Relaxed structures from a DFT study of gaseous WHF5; name: pentafluorohydridotungsten

They can include metastable forms and fragments. An ion may have rearranged or come apart. Learned potentials proposed many of the starting structures.

The neutral form of WHF5 (5 F, 1 H and 1 W atoms, singlet), relaxed in ωB97X-D3(BJ):
7
pbc="F F F"
W -0.025 -0.055 0.031
H 0.91 1.233 -0.513
F 0.644 0.536 1.646
F -0.529 -1.594 -0.862
F -1.028 0.817 -1.249
F -1.585 -0.039 1.024
F 1.612 -0.898 -0.077

The cation of WHF5 (5 F, 1 H and 1 W atoms, charge +1, doublet), relaxed in ωB97X-D3(BJ):
7
pbc="F F F"
W -0.169 -0.52 0.285
H 0.661 1.955 -1.062
F -0.453 -2.048 1.206
F -0.301 -1.255 -1.348
F -0.06 1.365 -0.935
F -1.233 0.512 1.298
F 1.554 -0.008 0.556

The anion of WHF5 (5 F, 1 H and 1 W atoms, charge -1, doublet), relaxed in ωB97X-D3(BJ):
7
pbc="F F F"
W 0.006 0.006 -0.009
H 1.24 0.473 -1.167
F 0.639 1.308 1.258
F -0.701 -1.304 -1.228
F -1.08 1.3 -0.789
F -1.351 -0.553 1.31
F 1.247 -1.229 0.623
